Relaxed structures from a DFT study of CH3CH2CH2CH3 adsorbed on Al/Rh-terminated RhAl(110)

They can include metastable forms and reference structures, such as a clean host or a free molecule. Learned potentials proposed many of the starting structures, and made any amorphous part.

A slab (Al32C4H10Rh32), relaxed in rev-vdW-DF2 with the first 32 atoms held:
78
Lattice="10.3569 0 0 -3.4523 9.7646 0 0 0 25" pbc="T T F"
Rh 0.863 1.221 6
Al 3.452 1.221 6
Rh 6.042 1.221 6
Al 8.631 1.221 6
Al 0 3.662 6
Rh 2.589 3.662 6
Al 5.178 3.662 6
Rh 7.768 3.662 6
Rh -0.863 6.103 6
Al 1.726 6.103 6
Rh 4.315 6.103 6
Al 6.905 6.103 6
Al -1.726 8.544 6
Rh 0.863 8.544 6
Al 3.452 8.544 6
Rh 6.042 8.544 6
Al 0 0 8.114
Rh 2.589 0 8.114
Al 5.178 0 8.114
Rh 7.768 0 8.114
Rh -0.863 2.441 8.114
Al 1.726 2.441 8.114
Rh 4.315 2.441 8.114
Al 6.905 2.441 8.114
Al -1.726 4.882 8.114
Rh 0.863 4.882 8.114
Al 3.452 4.882 8.114
Rh 6.042 4.882 8.114
Rh -2.589 7.324 8.114
Al 0 7.324 8.114
Rh 2.589 7.324 8.114
Al 5.179 7.324 8.114
Rh 0.875 1.214 10.193
Rh 6.045 1.22 10.183
Al 8.63 1.222 10.248
Al 0 3.661 10.248
Rh 2.587 3.665 10.184
Al 5.179 3.663 10.246
Rh 7.77 3.659 10.184
Rh -0.872 6.107 10.191
Al 1.727 6.102 10.248
Rh 4.311 6.105 10.185
Al 3.453 8.544 10.247
Rh 6.048 8.537 10.191
Rh 0.853 8.552 10.191
Al 3.457 1.228 10.255
Al 6.899 6.096 10.254
Al -1.727 8.543 10.252
Rh 2.59 0.003 12.285
Rh -0.859 2.439 12.254
Rh 4.324 2.454 12.254
Rh 0.858 4.884 12.255
Rh 6.034 4.872 12.255
Rh 2.585 7.328 12.255
Rh 7.763 7.319 12.276
Rh 4.318 9.762 12.254
Al 5.202 0.015 12.413
Al 10.334 0.014 12.39
Al 1.732 2.466 12.422
Al 8.623 4.858 12.428
Al 0.019 7.306 12.384
Al 5.157 7.309 12.429
Al 6.909 2.441 12.458
Al 3.449 4.887 12.458
H -0.862 9.61 14.391
H -2.443 7.518 14.497
H 4.069 1.487 15.55
C -0.813 9.605 15.526
H -0.169 7.547 15.602
C -2.335 7.557 15.613
H 1.36 9.637 15.621
H 1.781 0.461 15.839
C 3.952 0.473 15.961
H 7.912 6.523 15.971
C -0.995 8.167 15.998
H 7.174 8.152 15.986
H 4.007 0.539 17.059
H -0.886 8.144 17.098

A slab (Al32C4H10Rh32), relaxed in rev-vdW-DF2 with the first 32 atoms held:
78
Lattice="10.3569 0 0 -3.4523 9.7646 0 0 0 25" pbc="T T F"
Rh 0.863 1.221 6
Al 3.452 1.221 6
Rh 6.042 1.221 6
Al 8.631 1.221 6
Al 0 3.662 6
Rh 2.589 3.662 6
Al 5.178 3.662 6
Rh 7.768 3.662 6
Rh -0.863 6.103 6
Al 1.726 6.103 6
Rh 4.315 6.103 6
Al 6.905 6.103 6
Al -1.726 8.544 6
Rh 0.863 8.544 6
Al 3.452 8.544 6
Rh 6.042 8.544 6
Al 0 0 8.114
Rh 2.589 0 8.114
Al 5.178 0 8.114
Rh 7.768 0 8.114
Rh -0.863 2.441 8.114
Al 1.726 2.441 8.114
Rh 4.315 2.441 8.114
Al 6.905 2.441 8.114
Al -1.726 4.882 8.114
Rh 0.863 4.882 8.114
Al 3.452 4.882 8.114
Rh 6.042 4.882 8.114
Rh -2.589 7.324 8.114
Al 0 7.324 8.114
Rh 2.589 7.324 8.114
Al 5.179 7.324 8.114
Rh 0.866 1.218 10.185
Al 3.452 1.221 10.247
Rh 6.04 1.223 10.183
Al 8.632 1.221 10.246
Rh 2.58 3.666 10.191
Al 5.179 3.662 10.248
Rh 7.764 3.663 10.184
Rh -0.856 6.096 10.19
Rh 4.305 6.112 10.193
Al 6.904 6.103 10.248
Al -1.728 8.545 10.248
Rh 0.874 8.538 10.191
Rh 6.045 8.543 10.185
Al -0.005 3.655 10.254
Al 1.725 6.102 10.252
Al 3.457 8.55 10.255
Rh 7.776 0.013 12.254
Rh 4.312 2.443 12.254
Rh 9.487 2.43 12.255
Rh 0.86 4.877 12.276
Rh 6.038 4.886 12.254
Rh -2.587 7.32 12.255
Rh 2.591 7.326 12.285
Rh -0.858 9.762 12.255
Al 5.184 0.027 12.413
Al 1.719 2.417 12.428
Al 3.472 4.867 12.391
Al 8.61 4.867 12.427
Al -0.023 7.336 12.383
Al 5.199 7.337 12.424
Al 6.902 2.445 12.458
Al -3.448 9.763 12.458
H 2.425 7.276 14.4
H 0.988 5.082 14.492
C 2.379 7.327 15.534
C 0.963 5.204 15.607
H 0.223 7.24 15.567
H 3.445 9.23 15.57
H 1.673 9.384 15.603
H 0.019 4.755 15.947
H 3.246 6.731 15.869
H 1.8 4.609 16.002
C 1.078 6.674 15.984
C 2.522 8.78 15.964
H 0.995 6.776 17.082
H 2.542 8.86 17.062

A slab (Al32C4H10Rh32), relaxed in rev-vdW-DF2 with the first 32 atoms held:
78
Lattice="10.3569 0 0 -3.4523 9.7646 0 0 0 25" pbc="T T F"
Rh 0.863 1.221 6
Al 3.452 1.221 6
Rh 6.042 1.221 6
Al 8.631 1.221 6
Al 0 3.662 6
Rh 2.589 3.662 6
Al 5.178 3.662 6
Rh 7.768 3.662 6
Rh -0.863 6.103 6
Al 1.726 6.103 6
Rh 4.315 6.103 6
Al 6.905 6.103 6
Al -1.726 8.544 6
Rh 0.863 8.544 6
Al 3.452 8.544 6
Rh 6.042 8.544 6
Al 0 0 8.114
Rh 2.589 0 8.114
Al 5.178 0 8.114
Rh 7.768 0 8.114
Rh -0.863 2.441 8.114
Al 1.726 2.441 8.114
Rh 4.315 2.441 8.114
Al 6.905 2.441 8.114
Al -1.726 4.882 8.114
Rh 0.863 4.882 8.114
Al 3.452 4.882 8.114
Rh 6.042 4.882 8.114
Rh -2.589 7.324 8.114
Al 0 7.324 8.114
Rh 2.589 7.324 8.114
Al 5.179 7.324 8.114
Rh 0.86 1.221 10.183
Rh 6.03 1.227 10.193
Al 8.632 1.22 10.247
Al 0 3.662 10.247
Rh 2.599 3.653 10.191
Rh 7.761 3.669 10.191
Rh -0.859 6.101 10.185
Al 1.725 6.104 10.248
Rh 4.324 6.099 10.191
Al -1.727 8.543 10.246
Rh 0.866 8.541 10.184
Al 3.453 8.544 10.247
Rh 6.039 8.547 10.184
Al 3.448 1.214 10.255
Al 5.18 3.663 10.252
Al 6.91 6.11 10.254
Rh 7.763 0.002 12.254
Rh 4.314 2.439 12.285
Rh 9.491 2.444 12.254
Rh 0.868 4.878 12.255
Rh 6.046 4.887 12.276
Rh -2.581 7.334 12.255
Rh 2.594 7.322 12.255
Rh -0.872 9.752 12.254
Al 1.703 2.427 12.413
Al 6.927 2.427 12.389
Al -1.705 4.897 12.428
Al 3.433 4.9 12.384
Al 5.187 7.348 12.428
Al 1.721 9.739 12.421
Al 10.352 0 12.458
Al 0.003 7.319 12.458
H 4.317 2.596 14.383
H 5.892 4.691 14.492
H 2.86 0.935 15.541
C 4.284 2.587 15.519
H 2.112 2.546 15.642
H 3.634 4.642 15.629
C 5.8 4.639 15.609
H 5.148 1.966 15.813
C 2.978 1.945 15.963
C 4.468 4.019 16.005
H 6.655 4.042 15.963
H 5.912 5.668 15.978
H 2.938 1.864 17.061
H 4.375 4.029 17.107

A slab (Al32C4H10Rh32), relaxed in rev-vdW-DF2 with the first 32 atoms held:
78
Lattice="10.3569 0 0 -3.4523 9.7646 0 0 0 25" pbc="T T F"
Rh 0.863 1.221 6
Al 3.452 1.221 6
Rh 6.042 1.221 6
Al 8.631 1.221 6
Al 0 3.662 6
Rh 2.589 3.662 6
Al 5.178 3.662 6
Rh 7.768 3.662 6
Rh -0.863 6.103 6
Al 1.726 6.103 6
Rh 4.315 6.103 6
Al 6.905 6.103 6
Al -1.726 8.544 6
Rh 0.863 8.544 6
Al 3.452 8.544 6
Rh 6.042 8.544 6
Al 0 0 8.114
Rh 2.589 0 8.114
Al 5.178 0 8.114
Rh 7.768 0 8.114
Rh -0.863 2.441 8.114
Al 1.726 2.441 8.114
Rh 4.315 2.441 8.114
Al 6.905 2.441 8.114
Al -1.726 4.882 8.114
Rh 0.863 4.882 8.114
Al 3.452 4.882 8.114
Rh 6.042 4.882 8.114
Rh -2.589 7.324 8.114
Al 0 7.324 8.114
Rh 2.589 7.324 8.114
Al 5.179 7.324 8.114
Rh 0.863 1.22 10.185
Al 3.453 1.22 10.247
Rh 6.04 1.223 10.186
Al 8.629 1.218 10.247
Rh 2.582 3.667 10.191
Al 5.18 3.662 10.248
Rh 7.767 3.661 10.185
Rh -0.856 6.097 10.191
Rh 4.316 6.104 10.186
Al 6.905 6.103 10.249
Al -1.727 8.544 10.248
Rh 0.866 8.544 10.185
Al 3.456 8.547 10.248
Rh 6.044 8.542 10.186
Al -0.003 3.66 10.254
Al 1.727 6.104 10.253
Rh 2.59 0 12.253
Rh 7.769 0.001 12.255
Rh 4.312 2.445 12.252
Rh 9.488 2.432 12.253
Rh 0.862 4.883 12.28
Rh 6.042 4.882 12.255
Rh -2.585 7.32 12.255
Rh 2.597 7.332 12.254
Al 5.182 0.011 12.441
Al 1.725 2.426 12.411
Al 6.9 2.437 12.448
Al 3.468 4.886 12.413
Al 8.617 4.875 12.424
Al -0.003 7.339 12.409
Al 5.187 7.33 12.445
Al 6.902 9.757 12.449
H 0.911 4.983 14.601
H 1.38 2.465 15.167
H 2.431 6.909 15.186
H 3.139 4.328 15.407
H 0.739 7.331 15.533
C 1.177 5.193 15.676
C 1.563 6.659 15.822
C 1.815 2.772 16.134
C 2.278 4.224 16.096
H 0.252 4.981 16.241
H 2.641 2.081 16.357
H 1.03 2.627 16.894
H 1.834 6.891 16.864
H 2.658 4.519 17.09

A slab (Al32C4H10Rh32), relaxed in rev-vdW-DF2 with the first 32 atoms held:
78
Lattice="10.3569 0 0 -3.4523 9.7646 0 0 0 25" pbc="T T F"
Rh 0.863 1.221 6
Al 3.452 1.221 6
Rh 6.042 1.221 6
Al 8.631 1.221 6
Al 0 3.662 6
Rh 2.589 3.662 6
Al 5.178 3.662 6
Rh 7.768 3.662 6
Rh -0.863 6.103 6
Al 1.726 6.103 6
Rh 4.315 6.103 6
Al 6.905 6.103 6
Al -1.726 8.544 6
Rh 0.863 8.544 6
Al 3.452 8.544 6
Rh 6.042 8.544 6
Al 0 0 8.114
Rh 2.589 0 8.114
Al 5.178 0 8.114
Rh 7.768 0 8.114
Rh -0.863 2.441 8.114
Al 1.726 2.441 8.114
Rh 4.315 2.441 8.114
Al 6.905 2.441 8.114
Al -1.726 4.882 8.114
Rh 0.863 4.882 8.114
Al 3.452 4.882 8.114
Rh 6.042 4.882 8.114
Rh -2.589 7.324 8.114
Al 0 7.324 8.114
Rh 2.589 7.324 8.114
Al 5.179 7.324 8.114
Rh 0.867 1.22 10.183
Al 3.452 1.221 10.248
Rh 6.053 1.214 10.193
Al 0.001 3.663 10.246
Rh 2.592 3.659 10.184
Al 5.179 3.661 10.248
Rh 7.765 3.664 10.185
Rh -0.867 6.104 10.185
Rh 4.307 6.106 10.19
Al 6.906 6.101 10.248
Al -1.725 8.543 10.247
Rh 0.87 8.537 10.191
Rh 6.033 8.552 10.191
Al 8.635 1.227 10.255
Al 1.721 6.096 10.254
Al 3.452 8.543 10.252
Rh 7.77 0.002 12.285
Rh 4.32 2.438 12.254
Rh -0.854 2.453 12.254
Rh 0.856 4.872 12.255
Rh 6.037 4.883 12.255
Rh 2.586 7.318 12.276
Rh 7.764 7.328 12.254
Rh -0.859 9.762 12.254
Al 0.024 0.014 12.411
Al 5.158 0.013 12.392
Al 6.911 2.465 12.424
Al 3.445 4.857 12.427
Al -0.02 7.309 12.429
Al 5.199 7.305 12.382
Al 1.731 2.44 12.458
Al 8.628 4.886 12.458
H 4.338 9.592 14.399
H 2.751 7.505 14.502
C 4.409 9.567 15.532
H 9.3 1.442 15.555
C 2.883 7.521 15.615
H 5.049 7.505 15.561
H 6.585 9.587 15.589
H 7.012 0.419 15.873
C 9.185 0.422 15.953
H 2.779 6.481 15.956
H 2.044 8.111 16.018
C 4.232 8.121 15.983
H 9.26 0.471 17.05
H 4.364 8.078 17.08
